Relaxed structures from a DFT study of an N vacancy in a stack of amorphous ZrO2 between TiN(001) electrodes with 5.2 more O per nm²

They can include metastable forms and reference structures, such as a clean host or a free molecule. Learned potentials proposed many of the starting structures, and made any amorphous part.

A periodic cell (N64O116Ti65Zr52), relaxed in r2SCAN:
297
Lattice="10.79 0 0 0 10.79 0 -0.3467 -0.4592 28.3002" pbc="T T T"
Ti 5.797 1.698 0.014
Ti 5.002 5.853 0.042
Ti 6.646 8.281 0.047
N 10.356 0.419 0.11
N 7.893 2.074 0.129
N 1.25 2.943 0.146
N 2.892 5.454 0.124
N 0.41 7.15 0.109
Ti 2.464 7.523 0.069
N 6.22 10.377 0.13
N 3.73 1.263 0.231
N 5.414 3.746 0.159
N 9.57 4.558 0.167
N 7.066 6.231 0.166
N 8.727 8.723 0.162
Ti 4.149 9.933 0.176
N 4.547 7.892 0.26
N 2.091 9.533 0.269
N 8.307 0.012 2.177
Ti 10.384 0.409 2.179
N 1.647 0.847 2.196
Ti 3.695 1.28 2.246
N 5.814 1.671 2.177
Ti 7.916 2.091 2.206
N 9.964 2.495 2.158
Ti 1.219 2.897 2.211
N 3.311 3.345 2.155
Ti 5.421 3.753 2.23
N 7.481 4.157 2.195
Ti 9.547 4.575 2.199
N 0.824 5.006 2.164
Ti 2.882 5.4 2.23
N 4.981 5.817 2.192
N 9.135 6.654 2.189
Ti 0.391 7.103 2.208
N 2.471 7.484 2.189
N 6.651 8.311 2.209
Ti 8.754 8.745 2.207
N -0.007 9.153 2.242
Ti 7.079 6.223 2.252
Ti 4.559 7.877 2.284
Ti 2.018 9.579 2.271
N 4.147 9.976 2.251
Ti 6.253 10.396 2.255
Ti 8.295 0.009 4.338
N 10.367 0.428 4.319
N 3.726 1.264 4.338
Ti 5.813 1.678 4.309
N 7.884 2.085 4.318
Ti 9.957 2.497 4.317
N 1.235 2.918 4.323
Ti 3.306 3.334 4.334
N 5.393 3.747 4.322
N 9.544 4.575 4.318
Ti 0.817 4.995 4.334
N 2.893 5.407 4.324
Ti 4.975 5.813 4.319
N 7.057 6.234 4.348
Ti 9.137 6.653 4.341
N 0.403 7.071 4.325
Ti 2.461 7.483 4.34
Ti 6.657 8.316 4.331
N 8.711 8.726 4.336
Ti 4.15 9.987 4.339
N 6.228 10.391 4.34
Ti 1.645 0.842 4.38
Ti 7.479 4.156 4.352
N 4.562 7.897 4.366
Ti -0.022 9.147 4.392
N 2.062 9.563 4.371
Ti 10.353 0.444 6.442
Ti 3.737 1.268 6.413
Ti 7.887 2.071 6.421
Ti 1.21 2.912 6.418
Ti 5.397 3.74 6.401
Ti 9.537 4.558 6.431
Ti 2.902 5.416 6.421
Ti 7.052 6.238 6.438
Ti 0.381 7.048 6.421
Ti 4.578 7.896 6.405
Ti 8.686 8.722 6.438
Ti 6.208 10.393 6.434
N 8.286 0.005 6.481
N 1.649 0.844 6.497
N 5.806 1.68 6.461
N 9.948 2.497 6.469
N 3.304 3.333 6.48
N 7.464 4.154 6.48
N 0.821 4.986 6.475
N 4.976 5.817 6.473
N 9.117 6.649 6.492
N 2.477 7.484 6.496
N 6.632 8.307 6.494
N -0.014 9.138 6.51
Ti 2.085 9.562 6.461
N 4.146 9.979 6.501
O 4.558 7.871 8.423
N 10.338 0.438 8.488
N 3.751 1.281 8.503
N 7.883 2.063 8.526
N 5.377 3.753 8.486
N 9.541 4.556 8.469
N 2.893 5.42 8.493
N 0.407 7.053 8.538
N 6.2 10.421 8.497
N 1.205 2.906 8.601
Ti 7.502 4.123 8.641
N 7.041 6.211 8.602
N 8.678 8.712 8.581
N 2.112 9.571 8.617
Ti 8.254 0.022 8.736
Ti 1.613 0.848 8.657
Ti 3.317 3.324 8.672
Ti 0.8 4.993 8.701
Ti 4.97 5.705 8.727
Ti 2.4 7.431 8.66
Ti -0.076 9.135 8.657
Ti 4.207 10.153 8.724
Ti 5.79 1.746 8.84
Ti 9.936 2.488 8.809
Ti 9.134 6.624 8.813
Ti 6.663 8.309 8.803
O 1.613 0.811 10.519
O 7.604 3.916 10.499
O 4.992 5.716 10.53
O 2.619 7.616 10.514
O 6.246 8.392 10.5
O 0.112 9.234 10.51
O 8.154 0.05 10.585
O 9.989 2.524 10.637
O 3.181 3.31 10.565
O 0.763 4.898 10.56
O 9.031 6.434 10.63
O 4.163 10.193 10.589
O 5.823 1.96 10.671
Zr 2.185 9.606 11.091
Zr 1.277 2.868 11.294
Zr 7.14 5.666 11.483
Zr 7.908 1.969 11.665
Zr 9.448 9.621 11.983
Zr 3.805 6.656 12.07
Zr 4.541 2.856 12.211
Zr 10.538 5.791 12.206
Zr 5.781 9.647 12.167
O 9.473 0.753 12.53
O 7.672 8.762 12.469
O 6.204 4.105 12.603
O 10.184 7.753 12.646
O 3.892 8.658 12.589
O 2.593 1.965 12.689
O 5.807 6.617 12.683
O 6.491 0.694 12.801
O 8.748 5.119 12.831
O 1.181 9.887 12.839
O 0.857 4.071 12.943
O 1.777 6.692 12.93
O 3.655 4.666 12.966
O 8.266 2.611 13.575
O 4.117 -0.02 13.885
Zr 2.15 0.603 14.174
O 4.843 2.666 14.175
Zr 0.654 8.161 14.204
O 9.401 9.557 14.196
O 3.945 6.68 14.256
O 6.026 9.12 14.273
Zr 2.061 5.137 14.37
Zr 5.423 5.143 14.353
O 0.03 6.011 14.482
Zr 7.762 8.183 14.548
Zr 9.202 0.967 14.559
O 0.382 1.476 14.626
O 7.292 6.21 14.666
Zr 8.469 4.302 14.839
Zr 4.045 8.737 14.855
Zr 5.535 0.979 15.028
O 2.131 9.4 15.116
O 7.447 0.762 15.755
O 6.685 4.011 15.752
O 9.359 2.716 15.925
O 2.055 6.676 15.887
O 2.504 1.47 15.985
O 1.092 4.172 16.043
O -0.18 8.107 16.026
O 4.256 4.911 16.149
O 4.744 10.228 16.36
O 9.862 0.162 16.482
O 9.095 5.466 16.488
O 4.654 7.697 16.549
Zr 0.563 2.263 16.622
O 7.44 8.215 16.606
Zr 0.227 6.104 16.708
O 4.949 1.968 16.756
Zr 5.515 3.709 17.548
Zr 3.402 6.346 17.474
Zr 0.071 9.449 17.599
Zr 8.407 1.028 17.657
O 1.166 0.421 17.823
Zr 5.707 9.018 17.789
Zr 3.336 1.04 17.889
Zr 8.107 6.573 17.889
O 10.017 7.435 18.255
O 10.004 2.225 18.421
O 7.26 2.667 18.415
O 1.456 5.927 18.387
O 6.967 -0.167 18.499
O 1.947 2.644 18.488
O 1.785 8.742 18.512
O 4.04 4.804 18.644
O 6.624 5.367 18.62
O 4.427 7.615 19.034
O 4.449 10.293 18.953
O 9.65 10.335 19.02
O 4.492 2.269 19.156
O 9.271 5.284 19.213
O 7.141 7.954 19.161
Zr 0.454 1.216 19.713
O 2.4 0.425 19.962
Zr 2.96 3.703 20
Zr 8.15 3.749 19.973
Zr 0.111 6.536 19.994
Zr 3.048 9.068 20.018
Zr 5.941 0.911 20.169
Zr 5.878 6.693 20.461
Zr 8.201 9.375 20.524
O 8.004 0.707 20.759
O 9.997 8.208 20.774
O 6.456 2.757 20.965
O 1.658 7.674 21.021
O 6.192 9.753 20.983
O 1.315 2.594 21.091
O 1.741 5.119 21.061
O 9.511 2.897 21.223
O 7.236 5.12 21.259
O 4.538 5.3 21.331
O 0.214 0.243 21.586
O 4.369 7.82 21.608
O 3.712 2.946 21.674
O 10.047 5.606 21.663
O 7.267 7.597 21.651
O 4.697 0.672 21.836
Zr 2.668 1.119 22.002
O 2.768 9.794 21.993
Zr 2.874 6.351 22.349
Zr 0.484 8.952 22.346
Zr 5.589 3.783 22.448
Zr 0.298 4.039 22.401
Zr 9.043 1.16 22.504
O 8.897 9.762 22.463
Zr 5.002 9.566 22.675
Zr 8.271 6.23 22.781
O 7.715 2.416 23.484
O 9.986 7.662 23.582
O 1.925 7.767 23.572
O 10.39 2.514 23.68
O 2.114 1.818 23.842
O 1.495 5.123 23.766
O 6.699 5.114 23.752
O 3.983 5.699 23.985
O 6.603 9.944 23.986
O 1.034 10.103 24.028
O 4.869 2.867 24.062
O 9.526 4.963 24.068
O 7.524 7.408 24.329
O 3.937 -0.207 24.38
O 9.412 0.311 24.431
O 4.646 8.232 24.406
Zr 8.584 9.204 24.507
Zr 8.604 3.343 24.949
Zr 5.696 6.533 24.944
Zr 0.451 1.071 24.981
Zr 2.427 9.029 25.078
Zr 3.78 1.758 25.179
Zr -0.288 6.447 25.33
Zr 2.701 5.175 25.577
Zr 5.622 9.811 25.799
O 9.916 8.289 26.052
O 1.944 7.103 26.204
O 1.993 1.152 26.339
O 9.793 2.191 26.302
O 0.667 4.782 26.324
O 7.724 10.087 26.346
O 5.293 1.008 26.428
O 3.139 3.365 26.359
O 7.2 3.639 26.357
O 8.918 5.905 26.427
O 4.587 5.624 26.452
O 6.151 7.884 26.511
O 0.81 9.952 26.531
O 3.731 9.404 26.628
Ti -0.276 8.816 27.796
Ti 1.403 0.33 27.982
Ti 7.119 3.685 28.126
Ti 7.934 10.314 28.15
Ti 9.645 2.067 28.172
Ti 0.488 4.544 28.173
Ti 8.784 6.208 28.201
Ti 2.935 2.893 28.266

A periodic cell (N65O116Ti65Zr52), relaxed in r2SCAN:
298
Lattice="10.79 0 0 0 10.79 0 -0.3467 -0.4592 28.3002" pbc="T T T"
Ti 5.829 1.705 0.009
Ti 5.004 5.815 0.011
Ti 6.665 8.258 0.034
N 10.38 0.407 0.103
N 7.915 2.068 0.116
N 5.42 3.725 0.133
N 9.592 4.557 0.149
N 2.913 5.419 0.091
N 7.085 6.218 0.139
N 0.442 7.14 0.099
Ti 2.484 7.529 0.062
N 8.758 8.719 0.14
N 6.245 10.366 0.113
N 3.766 1.245 0.244
N 1.254 2.954 0.17
N 4.567 7.879 0.238
N 2.105 9.52 0.247
Ti 4.177 9.928 0.166
N 9.99 2.491 2.15
N 8.332 0.006 2.16
Ti 10.403 0.399 2.179
N 1.676 0.838 2.174
Ti 3.73 1.29 2.242
N 5.84 1.664 2.168
Ti 7.931 2.091 2.198
Ti 1.265 2.9 2.213
N 3.333 3.329 2.161
Ti 5.413 3.739 2.207
N 7.502 4.148 2.177
Ti 9.584 4.572 2.188
N 0.85 5.001 2.156
Ti 2.907 5.36 2.21
N 5.002 5.802 2.17
Ti 7.108 6.209 2.228
N 9.161 6.647 2.163
Ti 0.416 7.096 2.2
N 2.502 7.471 2.174
N 6.674 8.299 2.181
Ti 8.784 8.735 2.188
N 0.024 9.146 2.228
N 4.175 9.963 2.234
Ti 6.282 10.382 2.236
Ti 4.586 7.856 2.252
Ti 2.046 9.574 2.267
Ti 8.329 0.007 4.316
N 10.403 0.423 4.308
N 3.758 1.253 4.345
Ti 5.844 1.667 4.301
N 7.914 2.079 4.303
Ti 9.985 2.495 4.305
N 1.27 2.914 4.328
N 5.42 3.74 4.311
Ti 7.504 4.149 4.326
N 9.573 4.573 4.31
Ti 0.851 4.996 4.324
N 2.925 5.399 4.317
Ti 5.005 5.815 4.308
N 7.085 6.228 4.328
Ti 9.161 6.645 4.3
N 0.435 7.067 4.328
Ti 2.505 7.477 4.331
N 4.595 7.889 4.349
Ti 6.675 8.305 4.288
N 8.741 8.719 4.317
Ti 4.182 9.962 4.306
N 6.256 10.38 4.327
Ti 1.678 0.836 4.369
Ti 3.339 3.329 4.353
Ti 0.022 9.139 4.372
N 2.099 9.555 4.366
N 8.321 0.009 6.443
Ti 10.402 0.439 6.429
Ti 7.918 2.075 6.397
N 9.988 2.497 6.442
Ti 1.264 2.918 6.426
Ti 5.41 3.739 6.406
Ti 9.581 4.575 6.438
Ti 2.926 5.419 6.422
Ti 7.105 6.237 6.432
Ti 0.388 7.048 6.447
Ti 8.702 8.706 6.434
Ti 6.219 10.37 6.437
N 1.693 0.838 6.494
Ti 3.78 1.234 6.457
N 5.841 1.673 6.453
N 3.341 3.331 6.488
N 7.497 4.148 6.454
N 0.856 4.991 6.477
N 5.009 5.812 6.453
N 9.147 6.649 6.454
N 2.513 7.483 6.487
Ti 4.638 7.908 6.461
N 6.671 8.301 6.465
N 0.028 9.138 6.484
Ti 2.155 9.558 6.458
N 4.185 9.961 6.461
N 9.577 4.547 8.445
N 4.607 7.862 8.45
N 10.372 0.444 8.452
N 3.798 1.26 8.505
N 7.925 2.073 8.481
N 5.409 3.749 8.477
N 2.937 5.423 8.507
N 7.092 6.167 8.497
N 0.391 7.056 8.537
N 8.74 8.761 8.463
N 6.244 10.421 8.457
N 1.254 2.911 8.596
Ti 7.527 4.094 8.638
Ti -0.04 9.132 8.628
N 2.154 9.571 8.637
Ti 8.309 0.056 8.676
Ti 1.696 0.837 8.669
Ti 3.37 3.347 8.699
Ti 0.828 5.029 8.74
Ti 5.004 5.784 8.746
Ti 2.552 7.471 8.695
Ti 5.794 1.722 8.782
Ti 9.984 2.493 8.832
Ti 9.048 6.674 9.025
Ti 6.707 8.287 9.046
Ti 4.4 9.911 9.104
O 7.762 7.608 10.44
O 5.621 8.984 10.437
O 8.12 0.093 10.495
O 1.505 0.842 10.504
O 7.614 3.891 10.496
O 2.668 7.67 10.543
O 0.001 9.265 10.47
O 5.88 1.925 10.6
O 3.278 3.26 10.573
O 0.938 4.874 10.574
O 5.135 5.864 10.56
O 10.008 2.527 10.658
O 9.312 5.891 10.662
O 3.858 10.505 10.847
Zr 2.004 9.62 11.137
Zr 1.334 2.876 11.298
Zr 7.276 5.668 11.542
Zr 7.872 1.998 11.652
Zr 9.149 9.491 11.882
Zr 3.888 6.698 12.106
Zr 4.605 2.774 12.24
Zr 10.596 5.735 12.248
Zr 5.425 9.912 12.322
O 9.247 0.598 12.549
O 10.1 7.725 12.473
O 7.304 9.061 12.513
O 6.199 4.057 12.6
O 2.569 1.965 12.697
O 3.749 8.664 12.714
O 6.005 6.71 12.834
O 6.164 1.016 12.861
O 3.672 4.702 12.908
O 1.778 6.709 12.865
O 1.057 9.949 12.864
O 0.859 4.064 12.981
O 8.692 5.26 13.039
O 8.337 2.614 13.555
O 4.016 0.019 13.936
Zr 2.043 0.642 14.186
Zr 0.395 8.27 14.156
O 9.241 9.336 14.15
O 4.697 2.8 14.272
Zr 2.088 5.247 14.34
O 3.942 6.637 14.268
Zr 5.358 5.012 14.417
Zr 7.393 8.04 14.421
O 5.802 9.191 14.414
O 0.092 6.141 14.477
Zr 9.109 0.882 14.566
O 0.264 1.476 14.641
Zr 8.379 4.226 14.937
Zr 3.84 8.725 14.946
O 7.099 6.075 14.998
Zr 5.407 1.071 15.114
O 1.954 9.449 15.135
O 7.337 0.778 15.728
O 6.63 3.785 15.79
O 2.124 6.686 15.947
O 2.43 1.513 15.978
O 9.262 2.616 16.007
O 1.048 4.208 16.013
O -0.178 8.12 16.062
O 4.291 4.93 16.243
O 9.742 0.045 16.461
O 9.152 5.408 16.487
O 7.361 8.227 16.536
O 4.531 10.304 16.456
Zr 0.543 2.338 16.622
O 4.601 7.741 16.577
Zr 0.244 6.151 16.7
O 4.835 2.005 16.82
Zr 3.401 6.359 17.539
Zr 8.394 1.061 17.631
Zr 5.479 3.711 17.637
Zr 0.055 9.451 17.603
O 1.108 0.443 17.798
Zr 8.05 6.603 17.758
Zr 5.684 9.056 17.777
Zr 3.297 0.992 17.896
O 9.967 7.44 18.248
O 9.969 2.25 18.441
O 1.429 5.939 18.406
O 6.95 -0.129 18.476
O 1.899 2.65 18.496
O 7.224 2.674 18.462
O 1.806 8.755 18.488
O 6.578 5.435 18.555
O 4.009 4.802 18.711
O 4.435 7.629 19.045
O 4.465 10.294 19.015
O 9.659 10.363 19.044
O 7.146 7.986 19.118
O 4.455 2.251 19.201
O 9.224 5.291 19.201
Zr 0.427 1.211 19.701
O 2.373 0.413 19.939
Zr 2.926 3.673 20.015
Zr 8.185 3.742 19.984
Zr 0.062 6.532 19.975
Zr 3.044 9.066 20.018
Zr 5.952 0.921 20.175
Zr 5.906 6.716 20.427
Zr 8.227 9.389 20.512
O 8.032 0.72 20.771
O 10.023 8.231 20.77
O 6.46 2.758 20.995
O 1.666 7.657 21.004
O 6.234 9.774 21.003
O 1.302 2.575 21.106
O 1.723 5.103 21.071
O 7.221 5.124 21.23
O 9.526 2.903 21.254
O 4.532 5.329 21.307
O 0.246 0.243 21.603
O 7.31 7.601 21.615
O 4.393 7.841 21.602
O 3.686 2.956 21.713
O 10.027 5.602 21.651
O 4.666 0.658 21.817
Zr 2.637 1.104 21.999
O 2.745 9.784 21.988
Zr 2.88 6.348 22.315
Zr 0.519 8.952 22.343
Zr 5.571 3.833 22.409
Zr 0.296 4.047 22.408
Zr 9.094 1.146 22.522
O 8.914 9.765 22.468
Zr 5.027 9.576 22.664
Zr 8.273 6.227 22.766
O 7.79 2.369 23.532
O 10.01 7.661 23.579
O 1.948 7.753 23.558
O 10.454 2.504 23.709
O 6.705 5.129 23.721
O 1.497 5.149 23.762
O 2.162 1.783 23.882
O 4.978 2.847 24.034
O 4.006 5.689 23.955
O 6.625 9.939 23.984
O 1.101 10.104 24.031
O 9.546 4.956 24.055
O 7.546 7.412 24.314
O 3.975 -0.207 24.38
O 9.502 0.283 24.446
O 4.651 8.231 24.401
Zr 8.609 9.211 24.498
Zr 5.72 6.537 24.925
Zr 0.523 1.058 25.036
Zr 8.677 3.319 24.963
Zr 2.488 9.012 25.047
Zr 3.871 1.77 25.126
Zr -0.261 6.451 25.305
Zr 2.719 5.22 25.542
Zr 5.652 9.807 25.801
O 9.991 8.324 26.041
O 1.964 7.12 26.196
O 9.843 2.167 26.32
O 3.24 3.422 26.253
O 7.243 3.642 26.343
O 0.688 4.779 26.308
O 7.755 10.088 26.337
O 5.326 1.007 26.424
O 4.611 5.653 26.434
O 8.951 5.94 26.413
O 2.065 1.352 26.5
O 6.18 7.883 26.494
O 0.891 10.066 26.506
O 3.757 9.412 26.62
Ti -0.245 8.826 27.777
Ti 1.413 0.324 28.04
Ti 2.879 2.772 28.034
Ti 7.151 3.688 28.107
Ti 7.961 10.303 28.144
Ti 9.658 2.061 28.187
Ti 0.512 4.554 28.162
Ti 8.81 6.205 28.195
